Relaxed point defects in ZnIn4P4S (R3m)

Each is one defect in a periodic cell, named by the atoms that it adds and removes. Nearby atoms may have rearranged, and its site needn't be the most stable one. Unless it was free, the lattice is the bulk crystal's, which may come from another functional.

Si in place of one P atom (In28P27S7SiZn7, charge +1, atomic moments summing to 1.1 μB), relaxed in r2SCAN:
70
Lattice="-8.2565 -7.1504 0 2.0641 -10.7255 0 0 -2.3835 16.7346" pbc="T T T"
Si -6.209 -17.868 2.219
P -4.138 -14.295 2.286
P -6.212 -10.725 2.282
P -2.059 -10.738 2.299
P 0.008 -7.168 2.3
P -4.126 -7.113 2.281
P -2.048 -3.582 2.287
In -6.179 -15.457 3.248
In -4.141 -11.909 3.19
In -0.031 -11.949 3.241
In -6.114 -8.369 3.242
In -2.071 -8.346 3.174
In 0.001 -4.772 3.187
In -4.134 -4.735 3.181
P -4.137 -11.914 5.743
P -2.069 -8.339 5.733
P -4.129 -4.762 5.737
P -0.002 -4.769 5.74
P -6.191 -15.479 5.784
P -0.015 -11.924 5.777
P -6.199 -8.338 5.775
In -4.118 -16.675 6.629
In -6.197 -13.096 6.633
In -2.082 -13.122 6.627
In -4.11 -9.542 6.622
In -0.005 -9.535 6.614
In -2.064 -5.962 6.603
In -0.008 -2.397 6.62
P -4.123 -16.679 9.184
P -6.192 -13.102 9.186
P -2.074 -13.109 9.181
P -4.128 -9.529 9.177
P -0.004 -9.535 9.17
P -2.06 -5.954 9.16
P 0 -2.381 9.177
In -6.188 -17.876 10.028
In -4.13 -14.305 10.047
In -6.188 -10.725 10.036
In -2.06 -10.73 10.031
In 0.002 -7.158 10.021
In -4.114 -7.148 10.028
In -2.062 -3.579 10.024
P -6.191 -17.872 12.594
P -4.129 -14.299 12.612
P -0.002 -14.299 12.59
P -6.19 -10.722 12.599
P -2.072 -10.721 12.596
P 0.001 -7.163 12.584
P -4.112 -7.141 12.591
In -6.189 -15.499 13.437
In -2.056 -15.495 13.439
In -4.126 -11.921 13.441
In 0.001 -11.92 13.413
In -6.174 -8.337 13.406
In -2.055 -8.349 13.44
In 0.003 -4.785 13.399
S -0.013 -11.92 15.93
S -6.167 -8.325 15.917
S -0.004 -4.804 15.909
S -6.196 -15.498 15.959
S -2.061 -15.495 15.96
S -4.129 -11.918 15.965
S -2.056 -8.35 15.964
Zn -8.24 -9.564 16.616
Zn -4.123 -16.696 16.69
Zn -6.193 -13.118 16.687
Zn -2.056 -13.116 16.705
Zn 0.009 -9.554 16.707
Zn -4.128 -9.534 16.688
Zn -2.054 -5.969 16.693

Si in place of one P atom (In64P63S16SiZn16, charge -1), relaxed in r2SCAN:
160
Lattice="-16.513 0 0 -8.2565 -14.3007 0 -8.2565 4.7669 16.7346" pbc="T T T"
Zn -20.643 -7.155 0.008
Zn -12.394 -7.161 0.009
Zn -10.317 -3.583 -0.002
Zn -6.208 -3.585 0
Zn -8.256 0.003 0.007
P -22.706 -10.727 2.31
P -18.573 -10.724 2.311
P -14.456 -10.727 2.311
P -10.324 -10.729 2.309
P -20.634 -7.157 2.324
P -16.513 -7.159 2.312
P -12.394 -7.16 2.325
P -8.258 -7.157 2.316
P -18.577 -3.58 2.31
P -14.448 -3.579 2.312
P -10.323 -3.578 2.319
P -6.191 -3.578 2.32
P -16.513 -0.003 2.308
P -12.383 -0.001 2.31
P -8.258 0.008 2.323
P -4.131 -0.004 2.312
In -24.771 -11.918 3.165
In -20.639 -11.916 3.161
In -16.517 -11.916 3.183
In -12.392 -11.919 3.162
In -22.706 -8.343 3.17
In -18.576 -8.346 3.182
In -14.455 -8.349 3.183
In -10.323 -8.346 3.172
In -20.643 -4.771 3.171
In -16.514 -4.775 3.161
In -12.386 -4.773 3.171
In -8.258 -4.772 3.168
In -18.579 -1.195 3.165
In -14.448 -1.194 3.165
In -10.321 -1.194 3.17
In -6.197 -1.194 3.171
P -24.769 -11.918 5.732
P -20.636 -11.916 5.728
P -12.392 -11.917 5.728
P -22.706 -8.345 5.742
P -10.319 -8.347 5.743
P -20.641 -4.767 5.743
P -16.514 -4.777 5.727
P -12.386 -4.77 5.743
P -8.257 -4.771 5.74
P -18.579 -1.194 5.732
P -14.448 -1.195 5.732
P -10.323 -1.196 5.742
P -6.193 -1.195 5.743
P -16.514 -11.918 5.751
P -18.575 -8.345 5.751
P -14.45 -8.347 5.751
In -24.769 -9.539 6.607
In -20.643 -9.538 6.604
In -16.514 -9.536 6.614
In -12.384 -9.539 6.605
In -22.706 -5.961 6.602
In -18.578 -5.959 6.604
In -14.452 -5.96 6.605
In -10.322 -5.962 6.602
In -20.64 -2.383 6.606
In -16.515 -2.394 6.591
In -12.39 -2.386 6.607
In -8.259 -2.387 6.602
In -18.585 1.195 6.591
In -14.443 1.193 6.592
In -10.325 1.189 6.604
In -6.192 1.189 6.604
P -16.515 -2.385 9.141
P -18.575 1.189 9.141
P -14.448 1.187 9.142
P -24.766 -9.541 9.176
P -20.643 -9.54 9.173
P -16.512 -9.537 9.181
P -12.378 -9.539 9.174
P -22.705 -5.959 9.173
P -18.577 -5.956 9.173
P -14.451 -5.957 9.174
P -10.32 -5.962 9.173
P -20.638 -2.381 9.175
P -12.39 -2.386 9.176
P -8.258 -2.386 9.173
P -10.324 1.187 9.173
P -6.187 1.189 9.172
In -26.829 -10.743 10.044
In -22.705 -10.746 10.043
In -18.579 -10.731 10.035
In -14.445 -10.728 10.035
In -24.769 -7.158 10.033
In -20.64 -7.155 10.029
In -12.389 -7.154 10.03
In -16.515 -7.15 10.035
In -22.702 -3.573 10.032
In -18.567 -3.568 10.042
In -14.466 -3.569 10.043
In -10.327 -3.576 10.032
In -20.626 0.007 10.043
In -12.399 0.002 10.043
In -8.256 0.001 10.03
In -16.513 -0.003 10.061
P -28.901 -7.153 12.602
P -24.77 -7.152 12.605
P -20.639 -7.156 12.6
P -16.514 -7.147 12.607
P -26.833 -3.579 12.604
P -22.709 -3.579 12.605
P -18.603 -3.587 12.612
P -14.432 -3.586 12.613
P -24.769 -0.001 12.602
P -20.66 -0.015 12.612
Si -16.517 -0.005 12.6
P -12.367 -0.019 12.612
P -22.699 3.569 12.607
P -18.57 3.593 12.613
P -14.45 3.593 12.612
P -10.325 3.569 12.607
In -26.842 -8.34 13.446
In -22.7 -8.343 13.445
In -18.576 -8.347 13.442
In -14.452 -8.345 13.442
In -24.772 -4.77 13.443
In -20.647 -4.78 13.446
In -16.519 -4.75 13.435
In -12.389 -4.775 13.445
In -22.712 -1.191 13.447
In -10.314 -1.192 13.447
In -20.622 2.374 13.436
In -12.4 2.368 13.436
In -8.255 2.383 13.442
In -18.558 -1.183 13.455
In -14.474 -1.18 13.455
In -16.51 2.352 13.457
S -30.966 -8.34 15.961
S -26.835 -8.337 15.968
S -22.708 -8.341 15.966
S -18.584 -8.346 15.962
S -28.898 -4.77 15.967
S -24.773 -4.769 15.961
S -20.653 -4.775 15.967
S -16.521 -4.764 15.959
S -26.833 -1.197 15.968
S -22.713 -1.196 15.968
S -18.61 -1.209 15.995
S -14.43 -1.208 15.995
S -24.774 2.38 15.962
S -20.643 2.382 15.961
S -16.516 2.409 15.996
S -12.393 2.378 15.96
Zn -26.837 -5.959 16.73
Zn -22.713 -5.966 16.731
Zn -18.581 -5.959 16.728
Zn -14.458 -5.954 16.729
Zn -24.773 -2.388 16.731
Zn -16.52 -2.373 16.73
Zn -22.705 1.191 16.73
Zn -10.331 1.189 16.729
Zn -20.644 4.763 16.729
Zn -12.393 4.757 16.731
Zn -8.261 4.765 16.728

One S vacancy (In28P28S6Zn7), relaxed in HSE06+D3(BJ):
69
Lattice="8.1558 7.0631 0 -18.3506 -3.5316 0 0 -2.3544 16.5346" pbc="T T T"
Zn -2.523 3.23 0.074
Zn 2.532 3.201 0.068
P -8.161 -0.106 2.1
P -12.252 -0.052 2.273
P -0.005 -0.078 2.268
P -4.07 -0.036 2.273
P -6.108 3.473 2.269
P -2.028 3.499 2.281
P 2.038 3.486 2.271
In -10.187 -1.187 3.112
In -6.127 -1.198 3.086
In -8.147 2.241 3.052
In 0.004 2.271 3.1
In 6.106 5.829 3.147
In -14.275 -1.244 3.164
In -4.073 2.311 3.167
P -6.13 -1.193 5.626
P -8.162 2.317 5.607
P 0.001 2.341 5.638
P -14.274 -1.207 5.69
P -10.186 -1.165 5.659
P -2.046 -1.201 5.682
P -4.066 2.337 5.691
In -12.21 -2.363 6.532
In -8.159 -2.367 6.513
In 2.023 1.136 6.507
In -6.127 1.16 6.505
In -2.018 1.157 6.536
In 4.053 4.694 6.52
In -10.188 1.19 6.563
P -8.162 -2.334 9.046
P -6.124 1.192 9.036
P -12.201 -2.34 9.07
P -2.02 1.191 9.072
P 2.024 1.186 9.051
P -10.192 1.274 9.114
P 4.043 4.708 9.057
In -14.267 -3.507 9.881
In -12.232 0.035 9.878
In -8.167 0.023 9.906
In -4.077 0.013 9.876
In -2.012 3.536 9.963
In 2.005 3.532 9.951
In 0.006 0.098 10.083
P -14.276 -3.494 12.421
P -8.168 0.038 12.443
P -4.067 0.038 12.411
P 6.106 3.603 12.416
P -10.083 -3.561 12.499
P 1.908 3.51 12.49
P 0.011 0.311 12.659
In -16.361 -4.644 13.216
In -10.233 -1.18 13.198
In -6.094 -1.172 13.206
In -1.979 -1.088 13.218
In -4.049 2.41 13.202
In 4.036 2.424 13.186
In -0.003 2.646 14.061
S -16.282 -4.815 15.73
S -2.096 -1.264 15.728
S -10.205 -1.181 15.704
S -6.089 -1.227 15.71
S -4.145 2.319 15.718
S 4.153 2.294 15.706
Zn -8.157 -2.509 16.277
Zn -12.152 -2.365 16.498
Zn -4.122 -2.435 16.498
Zn -10.226 1.117 16.502
Zn -6.132 1.06 16.488

One interstitial H atom (HIn28P28S7Zn7, charge +1), loosely relaxed in r2SCAN:
71
Lattice="-8.2565 -7.1504 0 2.0641 -10.7255 0 0 -2.3835 16.7346" pbc="T T T"
Zn -3.862 -14.373 0.044
Zn -2.101 -10.792 0.012
Zn -4.22 -7.124 0.012
Zn -2.022 -3.543 0.024
Zn -0.002 -0.01 0.024
Zn -6.116 -10.447 0.05
Zn -0.667 -7.524 0.134
P -6.208 -17.893 2.322
P -4.125 -14.303 2.327
P -6.197 -10.71 2.332
P -2.081 -10.724 2.317
P -4.147 -7.15 2.322
P -0.014 -7.15 2.286
P -2.091 -3.576 2.323
In -6.191 -15.519 3.141
In -0.019 -4.752 3.147
In -4.132 -11.921 3.18
In -0.018 -11.924 3.179
In -2.088 -8.351 3.203
In -6.196 -8.34 3.208
In -4.136 -4.785 3.205
P -6.202 -15.485 5.71
P -4.139 -11.919 5.74
P -0.009 -11.917 5.739
P -0.005 -4.771 5.717
P -6.204 -8.335 5.758
P -2.067 -8.343 5.752
P -4.133 -4.771 5.758
In -4.141 -16.68 6.596
In -6.199 -13.116 6.589
In -2.067 -13.114 6.59
In -4.133 -9.541 6.587
In 0.011 -9.539 6.587
In -2.057 -5.963 6.596
In -0.007 -2.395 6.585
P -4.143 -16.68 9.167
P -6.204 -13.113 9.163
P -2.067 -13.112 9.157
P -4.136 -9.535 9.154
P 0 -9.532 9.161
P -2.065 -5.965 9.166
P -0.007 -2.385 9.157
In -6.197 -17.887 10.018
In -4.127 -14.301 10.007
In -6.194 -10.733 10.002
In -2.065 -10.732 9.989
In -4.135 -7.158 9.996
In -0.001 -7.161 10.027
In -2.062 -3.585 10.003
P -6.212 -17.894 12.614
P -4.123 -14.292 12.59
P -0.003 -14.306 12.58
P -6.205 -10.723 12.582
P -2.085 -10.731 12.566
P -4.144 -7.156 12.577
P -0.026 -7.149 12.621
In -6.195 -15.501 13.345
In -2.055 -15.508 13.405
In -4.141 -11.912 13.421
In -0.037 -11.933 13.406
In -6.19 -8.353 13.432
In -2.091 -8.37 13.412
In 0.002 -4.761 13.435
S -1.983 -15.508 15.936
S -5.723 -15.207 15.897
S -0.09 -11.993 15.941
S -4.095 -11.844 15.948
S -2.178 -8.356 15.947
S -6.222 -8.332 15.959
S 0.018 -4.74 15.959
H -6.736 -15.811 16.576

One interstitial H atom (HIn28P28S7Zn7, charge -1), relaxed in r2SCAN:
71
Lattice="-8.2565 -7.1504 0 2.0641 -10.7255 0 0 -2.3835 16.7346" pbc="T T T"
Zn -4.252 -14.182 0.01
Zn -2.135 -10.669 0.004
Zn -6.133 -10.647 0.002
Zn -0.037 -7.26 0.003
Zn -4.125 -7.191 0.003
Zn -8.118 -7.076 0.007
P -2.068 -3.551 2.061
P -6.183 -17.833 2.328
P -4.156 -14.273 2.328
P -6.177 -10.703 2.321
P -2.076 -10.684 2.324
P -4.141 -7.136 2.322
P 0 -7.146 2.324
In 0.003 -11.935 3.064
In -4.097 -4.723 3.069
In -0.031 -4.732 3.067
In -6.195 -15.472 3.212
In -4.122 -11.9 3.187
In -6.195 -8.326 3.184
In -2.066 -8.317 3.188
P -0.004 -11.913 5.671
P -4.111 -4.738 5.676
P -0.018 -4.733 5.675
P -6.192 -15.47 5.771
P -4.13 -11.894 5.759
P -6.195 -8.322 5.755
P -2.065 -8.323 5.759
In -4.098 -16.659 6.585
In -6.212 -13.077 6.589
In -2.05 -13.102 6.587
In -4.126 -9.517 6.619
In 0.004 -9.547 6.586
In -2.057 -5.932 6.591
In -0.01 -2.369 6.589
P -4.116 -16.663 9.161
P -6.201 -13.084 9.164
P -2.063 -13.096 9.161
P -4.127 -9.517 9.188
P 0.001 -9.524 9.163
P -2.062 -5.936 9.168
P -0.007 -2.369 9.164
In -6.18 -17.864 10.034
In -4.129 -14.287 10.042
In -2.054 -10.721 10.049
In 0.005 -7.142 10.048
In -6.193 -10.711 10.054
In -4.118 -7.136 10.055
In -2.063 -3.563 10.06
P -6.186 -17.863 12.61
P -4.093 -14.302 12.607
P -0.001 -14.273 12.623
P -6.221 -10.731 12.613
P -2.064 -10.684 12.608
P -4.134 -7.141 12.62
P 0.01 -7.141 12.617
In -4.122 -11.911 13.419
In -6.167 -15.476 13.457
In -0.005 -11.894 13.461
In -6.186 -8.355 13.462
In -2.058 -8.293 13.529
In -0.04 -4.783 13.541
In -2.009 -15.513 13.551
H -2.073 -5.913 14.803
S -4.124 -11.889 15.945
S -6.29 -15.47 15.973
S -2.341 -15.321 16.011
S 0.029 -11.963 15.976
S -2.073 -8.607 16.001
S -6.153 -8.243 15.976
S 0.259 -4.583 16.002
Zn -2.083 -5.95 16.416

One interstitial Li atom (In28LiP28S7Zn7, charge -1), loosely relaxed in r2SCAN:
71
Lattice="-8.2565 -7.1504 0 2.0641 -10.7255 0 0 -2.3835 16.7346" pbc="T T T"
Zn -4.19 -14.337 0.064
Zn -2.074 -10.642 0.08
Zn -2.039 -3.573 0.058
P -6.212 -17.885 2.279
P -6.186 -10.72 2.289
P -4.119 -7.123 2.265
P -0.003 -7.147 2.289
P -4.193 -14.35 2.369
P -2.07 -10.647 2.388
P -2.038 -3.591 2.365
In -4.114 -11.943 3.116
In -6.175 -8.322 3.1
In -6.239 -15.536 3.201
In -0.017 -11.922 3.155
In -2.067 -8.278 3.214
In -4.134 -4.762 3.157
In 0.025 -4.778 3.17
P -4.124 -11.961 5.685
P -0.01 -11.918 5.733
P -6.159 -8.306 5.663
P -4.127 -4.77 5.729
P -0.024 -4.763 5.725
P -6.21 -15.522 5.762
P -2.061 -8.31 5.775
In -6.212 -13.112 6.526
In -4.13 -9.582 6.496
In 0.048 -2.359 6.496
In -4.111 -16.68 6.628
In -2.057 -13.13 6.623
In -0.013 -9.552 6.618
In -2.076 -5.941 6.669
P -4.079 -9.73 9.041
P -8.063 -9.404 9.041
P -6.389 -13.085 9.068
P -4.053 -16.615 9.202
P -2.04 -13.2 9.2
P -0.001 -9.554 9.177
P -2.159 -5.917 9.239
In -6.125 -17.801 10.026
In -4.321 -14.158 9.985
In -6.166 -10.756 10.009
In -2.011 -10.821 10.029
In -4.153 -7.406 9.963
In -0.113 -7.177 10.036
In -1.814 -3.435 9.966
Li -2.042 -15.464 11.005
P -0.097 -14.352 12.526
P -4.125 -7.071 12.511
P -6.19 -17.899 12.589
P -4.019 -14.377 12.554
P -6.186 -10.746 12.573
P -2.072 -10.727 12.59
P 0.013 -7.157 12.598
In -6.134 -15.496 13.398
In -4.119 -11.997 13.394
In -0.005 -11.977 13.388
In -6.131 -8.339 13.375
In -2.098 -8.323 13.385
In -0.053 -4.747 13.383
In -2.03 -15.541 13.975
S -6.2 -15.49 15.937
S -4.132 -11.908 15.934
S -0.015 -11.91 15.93
S -6.195 -8.33 15.921
S -2.073 -8.314 15.928
S -0.02 -4.752 15.926
S -2.1 -15.457 16.583
Zn -6.203 -13.1 16.704
Zn 2.05 -13.098 16.695
Zn -4.122 -9.507 16.683
Zn -0.01 -9.531 16.696

One interstitial Li atom (In28LiP28S7Zn7, atomic moments summing to 0.5 μB), relaxed in r2SCAN:
71
Lattice="-8.2565 -7.1504 0 2.0641 -10.7255 0 0 -2.3835 16.7346" pbc="T T T"
Zn -4.194 -14.332 0.034
Zn -2.07 -10.651 0.042
Zn -2.02 -3.586 0.032
P -6.203 -17.875 2.296
P -4.156 -14.321 2.338
P -6.194 -10.72 2.308
P -2.069 -10.69 2.345
P -4.123 -7.138 2.285
P -0.003 -7.148 2.303
P -2.062 -3.576 2.336
In -4.124 -11.93 3.141
In -6.182 -8.328 3.128
In -6.21 -15.511 3.183
In -0.005 -11.916 3.158
In -2.063 -8.315 3.186
In -4.131 -4.771 3.158
In 0.003 -4.771 3.16
P -4.13 -11.945 5.711
P -0.006 -11.916 5.734
P -6.168 -8.318 5.697
P -4.127 -4.77 5.732
P -0.025 -4.762 5.723
P -6.2 -15.508 5.752
P -2.062 -8.329 5.756
In -6.215 -13.109 6.541
In -4.126 -9.567 6.531
In 0.034 -2.369 6.523
In -4.114 -16.681 6.612
In -2.057 -13.125 6.604
In -0.003 -9.546 6.603
In -2.072 -5.955 6.63
P -6.354 -13.077 9.102
P -4.087 -9.669 9.1
P 0.149 -2.282 9.088
P -4.077 -16.629 9.197
P -2.047 -13.171 9.189
P 0.002 -9.543 9.171
P -2.131 -5.925 9.214
In -6.149 -17.812 10.039
In -4.287 -14.178 9.963
In -2.01 -10.792 10.039
In -6.169 -10.741 10.039
In -4.142 -7.338 9.959
In -0.084 -7.174 10.045
In -1.868 -3.461 9.955
Li -2.041 -15.47 10.991
P -6.195 -17.905 12.6
P -4.077 -14.355 12.568
P -0.054 -14.344 12.562
P -6.184 -10.745 12.597
P -2.071 -10.733 12.6
P 0.01 -7.165 12.605
P -4.124 -7.106 12.554
In -6.165 -15.519 13.436
In -4.118 -11.972 13.428
In -0.009 -11.958 13.425
In -6.159 -8.35 13.418
In -2.072 -8.341 13.426
In -0.019 -4.774 13.427
In -2.056 -15.516 13.745
S -0.011 -11.911 15.949
S -6.2 -8.333 15.942
S -2.072 -8.326 15.949
S -6.205 -15.489 15.957
S -4.13 -11.912 15.952
S -0.007 -4.758 15.951
S -2.084 -15.48 16.219
Zn -6.194 -13.102 16.73
Zn 2.052 -13.101 16.717
Zn -4.128 -9.513 16.707
Zn -0.009 -9.53 16.72

One interstitial Li atom (In64LiP64S16Zn16, charge +1), relaxed in r2SCAN:
161
Lattice="-16.513 0 0 -8.2565 -14.3007 0 -8.2565 4.7669 16.7346" pbc="T T T"
Li -22.705 -13.109 1.544
P -22.704 -10.735 2.314
P -18.556 -10.711 2.301
P -14.448 -10.722 2.306
P -10.341 -10.712 2.301
P -20.639 -7.151 2.305
P -16.51 -7.15 2.306
P -12.387 -7.151 2.306
P -8.259 -7.152 2.305
P -18.572 -3.574 2.304
P -14.448 -3.598 2.301
P -10.323 -3.575 2.305
P -6.191 -3.574 2.307
P -16.501 0.008 2.314
P -12.393 0.008 2.315
P -8.257 0.005 2.306
P -4.126 0.006 2.305
In -24.834 -11.878 3.224
In -20.577 -11.878 3.225
In -16.502 -11.916 3.172
In -12.397 -11.916 3.172
In -22.706 -8.31 3.177
In -18.573 -8.33 3.172
In -14.449 -8.341 3.169
In -10.326 -8.33 3.172
In -20.643 -4.764 3.165
In -16.52 -4.775 3.172
In -12.379 -4.776 3.172
In -8.254 -4.764 3.165
In -14.449 -1.266 3.225
In -18.604 -1.205 3.177
In -10.293 -1.207 3.178
In -6.192 -1.193 3.164
P -16.51 -11.915 5.738
P -12.386 -11.914 5.738
P -22.705 -8.342 5.738
P -18.574 -8.34 5.738
P -14.449 -8.341 5.737
P -10.323 -8.34 5.738
P -20.64 -4.766 5.73
P -16.512 -4.769 5.738
P -12.384 -4.768 5.738
P -8.256 -4.766 5.73
P -18.575 -1.19 5.738
P -10.321 -1.19 5.738
P -6.192 -1.19 5.73
P -24.776 -11.913 5.768
P -20.634 -11.913 5.769
P -14.448 -1.198 5.769
In -24.774 -9.518 6.61
In -20.638 -9.519 6.61
In -16.511 -9.532 6.6
In -12.388 -9.531 6.6
In -22.706 -5.952 6.594
In -18.58 -5.956 6.597
In -14.449 -5.96 6.6
In -10.319 -5.956 6.597
In -20.646 -2.385 6.593
In -16.524 -2.393 6.61
In -12.375 -2.393 6.61
In -8.252 -2.385 6.594
In -18.592 1.19 6.61
In -14.45 1.193 6.607
In -10.306 1.189 6.61
In -6.193 1.191 6.596
P -24.769 -9.531 9.175
P -20.64 -9.532 9.175
P -16.511 -9.533 9.17
P -12.384 -9.533 9.17
P -22.704 -5.959 9.164
P -18.579 -5.956 9.165
P -14.448 -5.958 9.17
P -10.316 -5.955 9.166
P -20.639 -2.382 9.164
P -16.513 -2.383 9.175
P -12.383 -2.383 9.175
P -8.257 -2.381 9.164
P -18.577 1.193 9.175
P -14.448 1.193 9.173
P -10.319 1.193 9.175
P -6.192 1.189 9.165
In -26.835 -10.723 10.029
In -22.706 -10.723 10.033
In -18.575 -10.723 10.029
In -14.449 -10.729 10.02
In -24.768 -7.146 10.029
In -20.642 -7.146 10.028
In -16.517 -7.147 10.019
In -12.38 -7.147 10.019
In -22.705 -3.574 10.018
In -18.58 -3.575 10.029
In -14.449 -3.576 10.029
In -10.317 -3.574 10.029
In -20.643 -0.001 10.028
In -16.514 0.001 10.033
In -12.384 0 10.034
In -8.255 -0.001 10.029
P -28.888 -7.144 12.595
P -24.767 -7.148 12.601
P -20.641 -7.148 12.6
P -16.521 -7.143 12.595
P -26.832 -3.574 12.601
P -22.705 -3.574 12.593
P -18.578 -3.573 12.601
P -14.448 -3.57 12.601
P -24.768 -0.001 12.601
P -20.641 0 12.6
P -16.512 0.002 12.604
P -12.385 0.002 12.604
P -22.704 3.566 12.596
P -18.573 3.575 12.601
P -14.448 3.576 12.604
P -10.322 3.575 12.601
In -26.829 -8.344 13.436
In -22.705 -8.341 13.443
In -18.582 -8.344 13.437
In -14.449 -8.34 13.372
In -24.767 -4.764 13.443
In -20.644 -4.764 13.442
In -16.512 -4.76 13.437
In -12.386 -4.76 13.437
In -22.705 -1.193 13.442
In -18.577 -1.19 13.444
In -14.449 -1.188 13.448
In -10.321 -1.19 13.444
In -20.635 2.383 13.436
In -16.51 2.384 13.447
In -12.386 2.384 13.447
In -8.262 2.383 13.437
S -30.968 -8.336 15.916
S -26.822 -8.342 15.959
S -22.706 -8.34 15.96
S -18.589 -8.341 15.959
S -28.895 -4.754 15.959
S -24.771 -4.765 15.96
S -20.643 -4.764 15.96
S -16.519 -4.754 15.959
S -26.834 -1.189 15.961
S -22.706 -1.188 15.96
S -18.577 -1.188 15.96
S -14.45 -1.188 15.964
S -24.776 2.379 15.959
S -20.633 2.377 15.959
S -16.511 2.385 15.963
S -12.386 2.386 15.963
Zn -26.829 -5.954 16.721
Zn -22.706 -5.957 16.726
Zn -18.585 -5.953 16.72
Zn -14.452 -5.867 16.706
Zn -24.77 -2.381 16.726
Zn -20.641 -2.38 16.726
Zn -16.516 -2.37 16.726
Zn -12.382 -2.37 16.726
Zn -22.706 1.188 16.721
Zn -18.566 1.186 16.726
Zn -14.448 1.193 16.728
Zn -10.33 1.187 16.725
Zn -20.555 4.72 16.709
Zn -8.332 4.727 16.705
Zn -16.5 4.764 16.726
Zn -12.397 4.766 16.725

One interstitial F atom (FIn28P28S7Zn7, charge +1), loosely relaxed in r2SCAN:
71
Lattice="-8.2565 -7.1504 0 2.0641 -10.7255 0 0 -2.3835 16.7346" pbc="T T T"
P -3.659 -14.087 2.121
P -1.887 -3.606 2.242
P 2.021 -10.825 2.274
P -6.141 -10.725 2.285
P -2.017 -10.725 2.27
P -4.181 -7.141 2.273
P -0.068 -7.146 2.274
F -4.727 -15.214 2.836
In -2.147 -8.35 3.144
In -3.858 -4.799 3.144
In -0.018 -12.011 3.155
In -4.083 -11.818 3.204
In -6.21 -8.354 3.178
In 0.118 -4.79 3.196
In 1.474 -8.701 3.409
P -4.146 -11.959 5.741
P -0.022 -11.946 5.721
P -6.209 -8.382 5.724
P -2.091 -8.377 5.716
P -4.138 -4.789 5.689
P -0.021 -4.793 5.737
P -6.268 -15.548 5.837
In -4.126 -16.732 6.556
In -2.065 -13.154 6.591
In -6.223 -13.129 6.606
In -4.141 -9.573 6.599
In -2.086 -6.003 6.589
In -0.017 -2.41 6.59
In -0.077 -9.602 6.68
P -4.122 -16.7 9.128
P -2.063 -5.981 9.149
P 0.003 -2.398 9.149
P -6.195 -13.131 9.165
P -2.067 -13.135 9.153
P -4.127 -9.553 9.158
P -0.024 -9.568 9.212
In -6.174 -17.897 10.002
In -4.124 -14.333 10.01
In -2.082 -10.77 10.041
In -6.188 -10.748 10.01
In -4.124 -7.174 10.008
In 0.001 -7.173 10.022
In -2.054 -3.598 9.998
P -6.175 -17.888 12.576
P -4.121 -14.317 12.583
P -6.178 -10.732 12.58
P -2.063 -10.745 12.601
P -4.119 -7.164 12.58
P 0.009 -7.162 12.593
P -2.04 -3.582 12.565
In -6.179 -15.515 13.42
In -2.033 -15.503 13.385
In -4.121 -11.942 13.426
In 0.02 -11.934 13.4
In -6.177 -8.357 13.424
In -2.051 -8.362 13.419
In 0.024 -4.78 13.413
S -1.99 -15.473 15.904
S -4.112 -11.925 15.947
S 0.021 -11.922 15.93
S -2.046 -8.357 15.942
S 0.043 -4.759 15.929
S -6.171 -15.512 15.95
S -6.188 -8.327 15.954
Zn -4.071 -16.662 16.568
Zn -6.158 -13.115 16.7
Zn -2.041 -13.105 16.683
Zn 2.056 -13.098 16.686
Zn 0.024 -9.583 16.682
Zn -4.107 -9.539 16.688
Zn -1.997 -5.972 16.66

One interstitial F atom (FIn28P28S7Zn7, atomic moments summing to 0.5 μB), loosely relaxed in r2SCAN:
71
Lattice="-8.2565 -7.1504 0 2.0641 -10.7255 0 0 -2.3835 16.7346" pbc="T T T"
Zn -1.98 -3.506 -0.001
P -3.431 -13.884 1.586
P -6.13 -17.902 2.281
P -6.127 -10.745 2.283
P -1.971 -10.636 2.312
P -4.126 -7.128 2.297
P 0.074 -7.132 2.311
P -1.951 -3.586 2.317
In -4.035 -11.938 3.051
In -4.128 -4.714 3.064
In 0.043 -11.932 3.151
In -6.137 -8.38 3.167
In -2.029 -8.282 3.172
In 0.088 -4.756 3.192
In -6.427 -15.704 3.427
F -4.549 -14.799 3.71
P -4.135 -11.991 5.644
P -0.028 -11.963 5.728
P -6.202 -8.375 5.724
P -2.093 -8.371 5.734
P -4.146 -4.799 5.66
P 0.007 -4.808 5.745
P -6.322 -15.61 5.938
In -4.145 -9.612 6.541
In -4.124 -16.722 6.572
In -6.183 -13.17 6.574
In -2.086 -13.172 6.56
In -2.086 -5.983 6.562
In -0.01 -2.42 6.569
In -0.122 -9.638 6.7
P -4.12 -16.723 9.148
P -6.191 -13.148 9.149
P -2.08 -13.144 9.139
P -4.135 -9.573 9.124
P -2.082 -5.98 9.133
P 0.013 -2.413 9.128
P -0.052 -9.589 9.236
In -6.189 -17.916 9.982
In -4.123 -14.349 10.017
In -6.183 -10.772 9.992
In -2.109 -10.787 10.049
In -4.124 -7.196 10.01
In -0.014 -7.177 9.988
In -2.054 -3.595 9.968
P -6.206 -17.906 12.548
P -2.042 -3.59 12.523
P -4.118 -14.343 12.594
P -6.185 -10.77 12.558
P -2.082 -10.764 12.612
P -4.133 -7.168 12.591
P -0.031 -7.173 12.561
In -6.213 -15.529 13.356
In -2.01 -15.503 13.432
In -4.133 -11.967 13.444
In 0.001 -11.958 13.407
In -6.206 -8.388 13.36
In -2.076 -8.382 13.441
In 0.004 -4.797 13.396
S -6.359 -15.527 15.876
S -1.781 -15.356 15.883
S 0.036 -11.89 15.925
S -6.289 -8.461 15.883
S 0.059 -4.786 15.92
S -4.106 -11.941 15.955
S -2.093 -8.363 15.96
Zn -4.691 -17.004 16.616
Zn -6.165 -13.073 16.714
Zn -1.913 -13.119 16.728
Zn -4.087 -9.602 16.726
Zn -0.088 -9.546 16.713
Zn -0.03 -2.447 16.687
